Relaxed structures: amorphous SiO2/HfO2 with an oxide layer of 50% Sr and 50% U

Each slab has the added oxide between SiO2 below and HfO2 above. Learned potentials melted, quenched and relaxed it. DFT then relaxed only its middle, for up to 12 steps.

A slab (Hf24O112Si24Sr4U4), relaxed in r2SCAN:
168
Lattice="10.5 0 0 0 10.5 0 0 0 30" pbc="T T F"
O 2.996 5.014 5.181
O 5.246 6.572 5.521
O 5.366 3.873 5.582
Si 4.455 5.193 5.884
O 0.257 4.085 6.145
O 7.318 8.254 6.116
Si 1.819 4.564 6.248
O 7.016 1.911 6.32
O 10.146 8.079 6.47
Si 5.887 7.631 6.606
O 3.101 0.407 6.702
Si 5.922 2.995 6.842
O 2.465 3.141 6.769
O 1.563 6.036 6.912
O 4.772 8.794 6.859
Si 8.675 8.676 6.954
O 8.685 10.321 7.003
O 2.119 8.527 7.288
Si 8.118 1.306 7.354
Si 3.167 1.871 7.45
Si 0.922 7.451 7.351
Si 3.418 9.474 7.435
O 9.255 2.443 7.465
O 4.248 5.209 7.542
O 4.739 2.2 7.598
Si 10.026 3.853 7.599
O 6.521 4.073 7.933
O 9.201 5.213 7.999
O 6.17 6.789 7.98
O 8.483 7.932 8.379
Si 5.619 5.339 8.452
O 7.323 1.287 8.769
O 0.644 3.569 8.752
O 0.328 7.123 8.844
O 2.486 1.594 8.905
Si 9.276 6.598 8.898
O 3.622 9.763 9.038
Si 2.815 0.349 9.877
O 5.15 5.189 9.991
Si 6.992 1.361 10.322
Si 1.317 3.665 10.299
O 1.479 10.074 10.3
O 8.588 6.45 10.361
O 5.75 2.404 10.589
O 2.943 3.432 10.569
O 8.466 1.719 10.941
O 1.079 5.203 10.869
O 3.206 6.862 10.859
O 6.579 10.392 10.861
O 6.025 7.244 10.976
O 3.627 0.965 11.118
Si 4.197 2.506 11.243
O 0.488 2.553 11.232
Si 4.717 6.284 11.152
Si 7.541 6.933 11.535
Si 1.772 6.503 11.605
O 0.81 7.874 11.649
Si 9.813 1.581 11.838
Si 1.108 9.489 11.751
O 10.381 0.032 12.133
O 7.78 8.429 12.245
Si 6.671 9.655 12.292
O 4.687 5.782 12.683
O 7.718 5.899 12.729
O 5.153 9.248 12.738
O 4.396 2.886 12.758
O 2.386 9.633 12.754
O 2.068 6.161 13.169
O 9.257 2.059 13.291
O 7.322 0.174 13.353
Si 3.795 9.538 13.591
Sr 6.325 4.154 13.651
Si 8.234 1.176 14.232
O 3.584 8.167 14.53
Sr 2.922 2.237 14.571
Sr 8.777 7.086 14.554
O 3.927 0.179 14.655
O 10.083 4.936 14.663
U 3.619 6.204 14.655
O 3.85 4.421 14.949
O 7.207 2.208 14.953
O 5.926 6.312 15.095
O 9.14 0.396 15.294
O 0.904 2.627 15.877
O 1.781 6.057 16.101
U 0.162 4.523 16.402
O 6.378 0.016 16.638
O 6.62 4.372 16.622
O 7.429 7.858 16.563
O 4.421 2.269 16.727
Hf 10.24 1.112 16.812
Hf 6.47 1.959 16.838
O 9.155 5.926 16.914
O 4.266 6.464 16.948
O 1.387 10.492 16.914
O 9.251 3.174 17.01
U 6.343 6.236 17.094
Sr 4.002 10.067 17.06
O 9.582 9.674 17.721
O 2.56 4.167 17.835
Hf 7.612 9.547 17.917
O 8.07 1.398 18.029
Hf 2.502 6.542 18.057
O 0.54 7.314 18.331
O 2.777 8.464 18.284
O 5.721 8.28 18.452
Hf 0.955 9.304 18.512
U 3.745 2.875 18.71
O 5.49 1.518 18.79
O 0.1 1.628 18.802
O 5.187 4.466 18.812
O 0.083 4.555 18.815
O 2.765 1.077 19.045
Hf 9.35 6.389 18.993
Hf 9.03 2.985 19.13
O 7.898 4.886 19.212
O 7.989 7.74 19.302
O 2.484 5.961 19.936
O 7.368 10.072 19.906
O 7.488 2.708 20.421
O 2.304 3.134 20.362
Hf 6.234 8.287 20.366
O 0.725 9.964 20.394
Hf 1.217 1.384 20.461
Hf 6.299 4.476 20.479
Hf 6.246 1.091 20.577
Hf 1.141 4.775 20.633
O 10.099 6.182 20.849
O 5.698 6.382 20.829
O 4.935 2.885 20.876
O 10.224 2.92 20.885
O 5.029 9.896 20.889
O 8.287 1.147 22.45
O 8.301 8.136 22.446
O 3.036 1.147 22.46
O 3.037 4.626 22.459
O 8.288 4.625 22.451
O 3.05 8.136 22.455
O 0.328 8.134 22.646
O 5.576 8.135 22.643
O 0.317 1.138 22.656
O 5.565 1.137 22.655
O 0.318 4.631 22.657
O 5.566 4.631 22.655
Hf 4.449 2.885 22.946
Hf 9.701 2.883 22.939
Hf 4.461 6.384 22.937
Hf 9.714 6.382 22.933
Hf 4.461 9.885 22.939
Hf 9.713 9.884 22.931
Hf 1.791 1.135 24.047
Hf 7.044 1.136 24.038
Hf 1.793 4.631 24.046
Hf 7.044 4.631 24.039
Hf 1.799 8.133 24.04
Hf 7.051 8.134 24.031
O 3.087 2.886 24.428
O 8.338 2.885 24.419
O 3.095 6.383 24.41
O 8.346 6.383 24.401
O 3.095 9.886 24.411
O 8.346 9.887 24.4
O 0.643 2.883 24.469
O 5.896 2.885 24.468
O 0.654 6.387 24.464
O 5.906 6.389 24.459
O 0.653 9.881 24.462
O 5.907 9.882 24.461

A slab (Hf24O112Si24Sr4U4), relaxed in r2SCAN:
168
Lattice="10.5 0 0 0 10.5 0 0 0 30" pbc="T T F"
O 10.183 8.895 5.26
O 0.717 1.18 5.484
O 9.416 6.224 5.532
O 10.373 3.712 5.609
O 7.665 4.291 5.881
O 4.187 0.811 5.978
O 5.076 3.48 6.023
Si 9.2 7.764 6.026
Si 0.645 10.102 5.956
O 7.568 8.087 6.08
O 2.205 9.547 6.111
O 2.51 2.918 6.16
Si 9.216 4.729 6.185
Si 0.905 2.618 6.286
O 4.89 8.663 6.433
Si 3.995 2.358 6.552
Si 6.223 4.49 6.629
O 5.842 6.102 6.591
Si 3.746 9.859 6.652
Si 6.169 7.696 6.889
O 10.27 10.38 7.289
O 9.73 7.758 7.561
O 9.373 4.705 7.815
O 0.59 2.769 7.906
O 4.166 2.169 8.173
O 6.368 3.982 8.157
Si 9.988 9.17 8.303
O 3.679 10.112 8.272
O 6.127 0.39 8.454
O 6.428 7.874 8.513
Si 10.389 3.931 8.828
Si 4.596 0.791 8.935
O 0.977 9.071 8.923
O 8.571 9.499 8.98
Si 6.935 9.445 9.1
O 0.94 4.988 9.38
Si 6.686 4.524 9.671
O 8.12 5.251 9.835
O 3.183 5.981 9.981
O 9.823 3.043 10.072
O 2.063 0.888 10.151
Si 1.156 10.061 10.268
Si 2.134 4.854 10.437
O 5.659 5.588 10.374
O 4.465 1.218 10.47
O 10.263 0.301 10.577
O 6.646 3.215 10.618
O 2.807 3.395 10.657
O 6.586 9.427 10.69
O 10.084 7.276 10.831
Si 3.047 1.818 11.001
Si 4.406 6.366 10.971
Si 9.934 1.788 11.201
O 4.526 7.963 11.169
U 9.376 5.741 11.472
O 1.767 9.246 11.526
O 8.396 1.547 11.75
O 1.405 5.368 11.81
Si 5.607 8.946 11.89
Si 7.436 2.847 11.986
O 7.773 6.777 12.126
O 0.422 2.263 12.339
O 8.523 4.046 12.341
O 3.905 5.76 12.442
O 3.191 1.664 12.621
O 5.048 10.333 12.591
Si 2.35 5.873 13.092
Si 1.754 8.984 13.117
O 6.455 2.527 13.177
O 6.207 8.248 13.195
O 1.983 7.421 13.406
Si 3.897 0.502 13.546
O 9.712 6.121 13.699
O 0.412 9.613 13.748
O 2.91 9.801 13.892
Sr 4.601 3.821 13.965
Sr 7.05 0.347 14.156
O 2.178 4.747 14.168
U 7.714 6.942 14.229
Sr 10.488 3.605 14.292
O 8.618 8.786 14.324
O 6.838 5.271 14.564
O 4.5 1.194 14.867
Si 9.949 9.448 15.045
O 4.379 5.956 15.424
O 9.371 0.375 15.585
O 6.279 8.591 15.777
O 8.678 6.302 16.179
O 0.083 8.509 16.175
O 6.678 1.34 16.344
O 3.52 3.309 16.309
O 8.693 3.19 16.494
O 1.849 5.787 16.762
Hf 4.9 1.939 16.894
Hf 0.13 6.661 17.017
O 5.849 4.005 17.069
U 3.869 5.243 17.064
Hf 8.553 1.34 17.219
Hf 7.842 4.798 17.27
U 5.86 8.73 17.573
O 4.478 10.46 17.719
O 4.234 7.249 18.006
O 7.583 10.028 18.04
O 9.852 4.997 18.078
O 7.066 7.119 18.076
O 10.233 1.3 18.397
O 4.002 2.074 18.912
O 0.389 7.141 18.877
O 7.429 1.907 19.051
O 3.689 4.989 19.118
O 7.394 4.915 19.255
O 5.648 8.949 19.553
Hf 3.9 0.08 19.715
Hf 0.199 5.271 19.897
O 2.9 8.871 19.89
O 1.535 3.629 20.005
Hf 7.417 10.425 20.021
Hf 0.263 2.034 20.136
Hf 7.378 6.925 20.107
Hf 3.697 7.035 20.054
O 8.337 8.685 20.189
Sr 0.334 8.98 20.303
Hf 3.63 3.325 20.368
Hf 7.382 3.311 20.424
O 9.457 3.556 20.423
O 2.103 0.941 20.624
O 5.51 6.453 20.749
O 5.567 0.625 20.756
O 9.151 0.729 20.792
O 5.479 3.645 20.819
O 2.025 6.163 20.756
O 9.11 6.15 20.801
O 0.31 2.219 22.371
O 3.804 2.217 22.369
O 7.304 2.215 22.369
O 0.315 7.469 22.368
O 3.803 7.467 22.367
O 7.307 7.463 22.365
O 0.305 4.94 22.562
O 3.801 4.939 22.566
O 7.303 4.937 22.562
O 0.307 10.19 22.567
O 3.805 10.19 22.569
O 7.304 10.187 22.563
Hf 5.552 6.051 22.848
Hf 9.053 6.052 22.85
Hf 2.055 0.805 22.855
Hf 5.554 0.803 22.854
Hf 9.054 0.801 22.854
Hf 2.053 6.056 22.852
Hf 0.304 3.468 23.954
Hf 3.8 3.466 23.954
Hf 7.301 3.465 23.954
Hf 0.307 8.717 23.956
Hf 3.805 8.715 23.954
Hf 7.304 8.713 23.952
O 2.054 2.175 24.327
O 5.552 2.17 24.327
O 9.05 2.17 24.326
O 2.054 7.423 24.328
O 5.555 7.418 24.321
O 9.055 7.42 24.321
O 2.05 4.617 24.381
O 5.553 4.611 24.375
O 9.052 4.612 24.377
O 2.056 9.865 24.384
O 5.556 9.86 24.379
O 9.053 9.862 24.38

A slab (Hf24O112Si24Sr4U4), relaxed in r2SCAN:
168
Lattice="10.5 0 0 0 10.5 0 0 0 30" pbc="T T F"
O 1.71 0.561 5.29
O 2.025 3.406 5.418
O 8.828 3.955 5.729
O 2.77 6.049 5.68
O 9.518 6.581 5.67
O 4.935 7.755 5.793
O 2.35 8.626 5.798
O 10.242 9.147 5.764
Si 1.447 2 6.011
O 10.325 1.927 6.134
Si 1.227 9.735 6.134
O 7.623 1.511 6.239
Si 3.375 7.465 6.249
O 7.717 8.217 6.345
Si 2.111 4.739 6.394
Si 8.882 2.516 6.506
Si 9.522 5.212 6.513
Si 9.323 7.994 6.452
Si 6.15 8.318 6.765
O 0.576 4.932 6.893
O 5.924 9.937 6.857
Si 6.875 0.625 7.405
O 2.175 1.933 7.469
O 3.033 4.495 7.69
O 1.116 10.161 7.723
O 8.635 5.38 7.88
O 3.365 7.484 7.874
O 9.944 7.774 7.959
O 8.842 2.826 8.104
O 5.944 7.46 8.145
O 8.086 10.448 8.25
O 5.98 1.523 8.397
Si 1.67 0.915 8.621
Si 8.258 4.146 8.856
Si 4.543 7.228 8.963
O 6.67 3.954 9.079
Si 3.407 4.462 9.268
O 0.653 1.767 9.48
Si 5.773 2.667 9.479
O 4.256 3.116 9.483
Si 10.385 8.071 9.472
O 2.749 0.136 9.583
O 4.376 5.744 9.575
O 1.434 8.361 9.75
Si 8.349 10.405 9.889
O 10.079 6.625 10.109
O 4.148 8.366 10.051
O 9.417 9.222 10.059
Si 2.736 9.166 10.331
O 2.241 4.345 10.395
O 8.81 4.378 10.397
O 8.918 1.318 10.522
O 6.994 10.188 10.775
Si 10.461 1.641 10.932
O 6.226 2.196 10.959
Si 9.361 5.7 11.158
O 2.868 2.087 11.737
O 0.386 3.004 11.732
O 0.506 0.399 11.759
Si 1.997 3.471 11.781
Si 6.388 0.768 11.851
O 2.567 9.208 11.935
O 8.153 6.434 12.048
O 4.854 0.392 12.262
O 10.296 5.652 12.516
O 10 8.34 12.696
Sr 7.009 3.678 12.82
Si 3.792 1.449 12.921
O 7.256 1.186 13.122
Si 9.364 6.97 13.124
O 2.335 4.2 13.158
U 1.083 9.729 13.361
O 4.67 2.715 13.52
O 2.854 0.776 14.081
O 10.261 0.158 14.404
Sr 0.333 4.46 14.631
O 1.656 8.469 14.648
O 8.602 3.684 14.658
O 3.598 5.949 14.717
O 9.166 6.758 14.679
U 3.986 4.14 15.029
O 6.187 4.441 15.025
Sr 8.192 0.841 15.378
O 2.1 3.084 15.635
Si 7.622 4.248 15.823
O 4.338 2.029 16.186
U 2.656 1.275 16.443
Sr 2.332 7.079 16.555
Hf 9.02 7.448 16.637
O 0.955 0.664 16.75
O 7.907 5.559 16.768
O 7.929 9.085 16.775
O 3.983 4.649 16.926
O 0.483 5.35 16.93
O 7.643 3.083 16.981
O 3.84 9.855 16.979
O 0.227 8.366 17.179
O 2.374 3.055 18.514
O 8.672 7.484 18.598
O 5.782 8.2 18.636
O 5.952 0.255 18.746
Hf 7.396 4.267 18.671
Hf 0.768 4.495 18.681
O 2.453 8.316 18.711
O 2.363 0.376 18.805
O 5.672 3.035 18.777
O 5.787 5.539 18.796
O 2.426 5.696 18.806
Hf 0.658 9.487 18.759
O 9.327 10.477 18.813
Hf 7.576 9.281 18.909
U 4.185 9.524 18.921
Hf 4.089 4.271 19.049
O 9.31 4.92 19.069
O 0.331 2.704 19.907
O 7.791 2.689 20.003
O 0.408 8.01 20.139
Hf 5.88 1.674 20.248
Hf 9.31 1.391 20.319
Hf 2.188 1.779 20.252
Hf 9.24 6.596 20.291
Hf 5.865 6.87 20.316
Hf 2.282 6.963 20.336
O 3.961 2.771 20.528
O 4.11 8.09 20.538
O 7.528 8.066 20.588
O 0.627 0.27 20.74
O 4.167 0.261 20.687
O 7.539 0.252 20.744
O 0.664 5.531 20.689
O 7.479 5.471 20.746
O 4.056 5.536 20.758
O 2.311 1.408 22.405
O 5.811 1.416 22.41
O 9.305 1.412 22.399
O 2.32 6.657 22.4
O 5.827 6.664 22.404
O 9.31 6.658 22.395
O 2.316 4.13 22.601
O 5.815 4.136 22.607
O 9.315 4.13 22.596
O 2.318 9.381 22.592
O 5.816 9.385 22.599
O 9.313 9.385 22.589
Hf 4.066 0 22.89
Hf 7.564 0.004 22.884
Hf 0.565 5.243 22.882
Hf 4.066 5.248 22.889
Hf 7.569 5.251 22.886
Hf 0.564 10.497 22.878
Hf 2.312 2.659 23.992
Hf 5.813 2.665 23.996
Hf 9.312 2.66 23.988
Hf 2.318 7.911 23.983
Hf 5.821 7.913 23.988
Hf 9.316 7.912 23.979
O 0.566 6.615 24.348
O 0.557 1.363 24.353
O 4.059 1.366 24.366
O 7.564 1.37 24.362
O 0.563 3.806 24.416
O 4.06 3.809 24.421
O 7.565 3.814 24.417
O 4.071 6.616 24.359
O 7.576 6.62 24.361
O 0.567 9.057 24.403
O 4.066 9.057 24.413
O 7.569 9.063 24.41

A slab (Hf24O112Si24Sr4U4), relaxed in r2SCAN:
168
Lattice="10.5 0 0 0 10.5 0 0 0 30" pbc="T T F"
O 8.546 9.016 5.217
O 9.991 1.163 5.414
O 8.214 6.169 5.447
O 1.482 3.083 5.842
O 9.409 3.753 5.86
O 6.736 4.058 6.043
Si 7.879 7.685 5.981
Si 9.007 10.452 5.969
O 2.165 5.665 6.126
O 6.249 7.796 6.136
O 7.59 0.715 6.185
Si 10.462 2.546 6.203
Si 8.198 4.75 6.29
O 3.49 7.952 6.429
O 4.088 3.887 6.463
Si 2.477 4.132 6.611
O 5.176 10.099 6.652
Si 4.969 8.501 6.874
Si 2.273 7.023 7.024
Si 5.566 3.624 7.091
O 0.841 7.789 7.073
Si 6.334 0.602 7.204
O 9.816 9.944 7.294
O 5.664 2.043 7.404
O 8.616 7.689 7.418
O 10.492 2.224 7.786
Si 10.016 8.405 7.795
O 8.33 4.993 7.907
O 2.137 4.033 8.195
O 5.89 4.426 8.49
O 2.608 6.528 8.549
O 4.992 8.235 8.463
O 6.987 0.029 8.569
Si 7.31 4.896 9.171
O 1.965 1.349 9.252
Si 0.373 1.728 9.268
Si 2.254 5.174 9.322
O 10.406 8.394 9.357
O 10.05 0.458 9.848
O 3.275 9.627 9.77
O 7.206 6.281 9.935
Si 4.536 8.634 9.93
Si 7.038 10.249 10.14
O 0.875 5.361 10.155
O 7.702 3.777 10.328
Si 2.777 0.534 10.372
O 0.083 2.88 10.356
O 3.361 4.711 10.42
O 8.222 9.188 10.407
Si 9.828 9.462 10.421
O 5.748 9.417 10.68
O 4.046 1.345 10.987
O 4.242 7.439 10.989
O 7.264 1.015 11.064
Si 0.325 4.227 11.186
O 1.741 0.249 11.581
Si 7.986 4.124 11.905
Sr 7.277 7.394 11.921
O 10.25 9.094 11.916
Si 3.094 4.463 11.985
O 9.524 4.745 11.954
O 1.576 3.95 12.237
Si 4.317 1.756 12.537
Si 3.787 7.34 12.545
Si 7.366 1.283 12.681
O 4.113 3.396 12.651
O 7.002 5.126 12.677
O 8.063 2.747 12.783
O 2.494 8.237 12.846
O 3.453 5.774 12.858
O 5.784 1.512 13.103
U 1.196 9.823 13.324
O 3.209 1.15 13.511
O 8.044 0.191 13.582
O 4.932 7.723 13.621
O 0.603 1.037 14.203
Sr 5.501 4.638 14.485
O 0.212 8.828 14.598
Hf 2.192 2.276 14.932
O 2.898 9.766 15.315
O 1.354 3.894 15.404
Sr 9.031 0.367 15.736
O 8.421 7.469 15.727
U 4.009 8.162 15.725
O 4.001 2.999 15.817
O 2.178 7.135 15.845
O 5.076 6.556 16.133
O 7.213 4.881 16.361
O 6.005 8.939 16.64
O 1.502 1.605 16.671
O 6.855 1.398 16.781
U 0.281 7.363 16.824
O 9.445 2.676 16.937
O 10.471 5.493 16.881
U 7.189 6.98 17.069
O 0.43 9.309 17.121
Hf 7.55 3.168 17.335
Hf 0.704 3.524 17.318
Si 4.121 2.746 17.433
Hf 2.254 10.373 17.438
O 4.089 1.091 17.559
O 3.54 8.745 17.585
Hf 5.904 10.452 17.997
O 5.509 3.3 18.13
O 2.816 3.445 18.16
O 8.861 7.236 18.265
O 1.261 7.158 18.574
O 6.402 6.911 18.813
O 7.71 10.301 18.752
O 1.918 0.205 19.228
O 7.893 3.751 19.206
O 0.525 3.755 19.348
O 4.825 9.986 19.653
O 4.351 4.868 20.243
O 4.29 2.275 20.303
Hf 5.922 3.598 20.28
Hf 2.654 3.754 20.306
Hf 8.084 7.073 20.403
O 9.578 1.631 20.463
Hf 0.751 7.255 20.506
Sr 4.362 7.325 20.475
O 9.677 8.628 20.454
Hf 8.612 10.394 20.521
Hf 3.324 0.498 20.567
Hf 9.383 3.573 20.564
O 9.665 5.827 20.605
O 6.974 2.027 21.033
O 6.954 5.434 21.01
O 1.841 5.551 20.993
O 2.044 8.724 21.009
O 7.156 8.811 21.022
O 1.927 2.011 21.076
O 3.162 0.17 22.617
O 8.414 0.172 22.626
O 3.16 3.674 22.619
O 8.411 3.675 22.626
O 3.162 7.172 22.617
O 8.413 7.171 22.624
O 0.634 0.177 22.817
O 5.886 0.179 22.816
O 0.632 3.676 22.814
O 5.885 3.678 22.817
O 0.635 7.176 22.816
O 5.887 7.178 22.819
Hf 1.748 1.928 23.101
Hf 7 1.928 23.108
Hf 1.749 5.426 23.102
Hf 7.001 5.427 23.11
Hf 1.75 8.926 23.102
Hf 7.002 8.928 23.11
Hf 4.413 0.176 24.202
Hf 9.666 0.176 24.209
Hf 4.413 3.676 24.203
Hf 9.666 3.676 24.208
Hf 4.413 7.176 24.204
Hf 9.665 7.176 24.208
O 0.311 1.927 24.63
O 3.118 1.925 24.572
O 5.559 1.927 24.63
O 8.37 1.928 24.581
O 0.313 5.425 24.628
O 3.12 5.428 24.573
O 5.56 5.426 24.631
O 8.371 5.428 24.584
O 0.312 8.928 24.629
O 3.12 8.924 24.575
O 5.56 8.929 24.63
O 8.372 8.924 24.583

A slab (Hf24O112Si24Sr4U4), relaxed in r2SCAN:
168
Lattice="10.5 0 0 0 10.5 0 0 0 30" pbc="T T F"
O 1.194 2.421 5.305
O 9.444 0.815 5.664
O 3.773 2.955 5.73
O 1.853 4.984 5.687
O 1.628 7.661 5.782
O 5.391 8.342 5.938
Si 2.246 3.444 6.022
O 3.962 6.274 6.008
O 7.312 9.922 5.963
O 5.031 0.62 6.078
Si 0.433 1.247 6.126
O 1.341 10.381 6.083
O 9.752 8.802 6.253
Si 2.404 6.354 6.377
O 6.418 5.698 6.509
Si 0.856 8.887 6.521
Si 8.786 10.09 6.516
Si 4.861 2.137 6.637
O 6.269 3.005 6.649
Si 5.823 9.786 6.552
Si 5.295 6.881 6.652
Si 6.443 4.4 7.501
O 0.125 1.775 7.63
O 2.088 3.343 7.621
O 2.34 6.485 8.006
O 1.108 8.76 8.118
O 8.699 10.322 8.131
O 4.353 1.982 8.188
O 5.719 9.681 8.181
O 5.27 7.155 8.254
O 5.158 4.375 8.497
O 7.704 4.504 8.533
Si 0.986 2.712 8.61
Si 1.553 7.498 9.02
Si 5.941 8.342 9.109
Si 4.687 3.062 9.303
O 0.121 3.906 9.257
O 0.211 6.607 9.285
O 7.548 8.342 9.402
Si 8.483 9.683 9.589
O 1.526 1.76 9.82
O 5.978 2.406 9.999
Si 0.065 5.268 10.137
Si 7.743 4.375 10.236
O 3.443 3.314 10.256
O 9.874 9.317 10.304
O 7.713 0.333 10.441
O 1.895 8.179 10.469
O 5.14 8.413 10.484
O 9.049 5.208 10.725
Si 6.996 1.656 10.983
Si 2.615 2.087 10.987
O 8.09 2.913 11.047
O 6.467 5.028 11.023
O 3.732 0.951 11.346
Si 0.667 9.095 11.27
O 1.115 5.258 11.374
Si 5.553 8.208 12.039
O 1.21 10.337 12.047
O 7.136 8.313 12.23
O 6.172 1.226 12.317
O 1.959 2.676 12.349
O 0.164 7.899 12.323
Si 5.63 5.174 12.444
O 4.39 4.118 12.506
O 4.97 6.712 12.451
Si 4.693 0.55 12.612
O 4.801 9.433 12.799
Sr 10.081 3.648 12.855
U 1.936 6.605 13.019
O 8.58 6.208 13.251
O 9.081 9.804 13.497
U 8.74 8.021 13.596
O 6.459 4.768 13.747
O 0.534 5.73 13.87
O 4.05 1.166 13.973
O 2.265 8.139 14.003
U 3.247 3.281 14.082
O 2.958 5.379 14.398
Sr 1.228 0.106 14.461
O 6.791 7.308 14.831
O 1.565 2.798 14.891
O 8.95 3.694 14.969
Hf 7.763 5.313 15.156
O 6.621 9.917 15.475
O 9.295 6.615 15.662
O 4.064 3.304 15.858
Si 6.14 8.4 15.851
O 9.557 9.097 15.852
O 4.553 8.26 16.139
O 10.198 1.227 16.387
Sr 5.062 1.112 16.669
O 1.347 7.207 16.725
O 2.392 10.434 16.701
O 7.644 1.485 16.761
Hf 9.479 3.091 16.85
U 8.519 10.308 16.825
O 0.156 4.809 16.932
Si 10.385 6.439 16.86
O 7.505 4.642 16.987
O 7.083 8.213 17.193
Sr 2.566 4.817 17.308
Hf 2.913 8.443 17.363
Hf 1.331 0.698 18.235
O 9.733 6.799 18.288
O 10.235 9.993 18.383
O 0.544 2.627 18.451
O 5.432 2.95 18.53
O 3.426 6.926 18.521
O 4.939 9.648 18.474
O 8.482 2.891 18.651
Hf 6.873 4.333 18.861
O 6.035 6.276 18.943
O 7.761 10.072 18.962
Hf 6.524 8.333 19.089
O 2.299 9.44 19.105
O 2.968 1.383 19.389
O 3.175 4.518 19.673
Hf 4.231 2.842 20.108
Hf 9.841 3.03 20.098
Hf 4.327 6.136 20.104
Hf 3.951 10.072 20.131
O 8.294 4.765 20.214
Hf 9.512 6.388 20.206
Hf 9.392 9.658 20.186
O 8.081 7.938 20.309
O 10.373 1.056 20.608
O 0.287 4.722 20.642
O 5.058 8.179 20.616
O 5.218 1.075 20.706
O 5.523 4.485 20.68
O 0.124 8.122 20.687
O 4.155 2.86 22.304
O 9.406 2.861 22.302
O 4.154 6.363 22.302
O 9.404 6.363 22.301
O 4.154 9.861 22.301
O 9.405 9.864 22.3
O 1.433 2.854 22.498
O 6.683 2.856 22.499
O 1.433 6.353 22.498
O 6.683 6.354 22.5
O 1.433 9.854 22.498
O 6.683 9.854 22.497
Hf 0.319 1.104 22.787
Hf 5.57 1.104 22.786
Hf 0.32 4.604 22.786
Hf 5.57 4.606 22.787
Hf 0.321 8.105 22.784
Hf 5.57 8.104 22.786
Hf 2.906 2.853 23.888
Hf 8.157 2.855 23.888
Hf 2.905 6.354 23.887
Hf 8.156 6.354 23.886
Hf 2.906 9.853 23.886
Hf 8.156 9.854 23.887
O 1.761 1.103 24.312
O 4.202 1.106 24.258
O 7.011 1.104 24.311
O 9.452 1.109 24.26
O 1.76 4.603 24.313
O 4.201 4.609 24.259
O 7.011 4.604 24.315
O 9.452 4.61 24.256
O 1.76 8.103 24.31
O 4.201 8.109 24.259
O 7.011 8.104 24.312
O 9.452 8.11 24.257
